Relaxed point defects in Zr2CO (C2/c)

Each is one defect in a periodic cell, named by the atoms that it adds and removes. Nearby atoms may have rearranged, and its site needn't be the most stable one. Unless it was free, the lattice is the bulk crystal's, which may come from another functional.

One interstitial He atom (C4HeO4Zr8), relaxed in r2SCAN with the lattice free:
17
Lattice="3.2675 -0.0088 -4.7476 0.1088 -0.0005 9.5241 -0.0362 -6.59 -4.7618" pbc="T T T"
Zr 2.404 -4.122 -6.051
Zr 0.698 -5.707 -3.707
O 2.439 -4.133 -3.586
C 2.452 -0.861 -3.543
Zr 2.331 -0.84 -1.253
C 0.819 -2.516 -1.189
O 0.772 -5.693 -1.095
Zr 2.467 -4.15 -1.084
O 2.618 -0.882 1.004
Zr 0.821 -2.557 1.053
C 2.498 -4.123 1.188
Zr 0.927 -5.797 1.294
He 1.176 -0.792 2.469
C 0.873 -5.755 3.574
O 0.85 -2.547 3.637
Zr 2.67 -0.859 3.783
Zr 0.888 -2.476 6.054
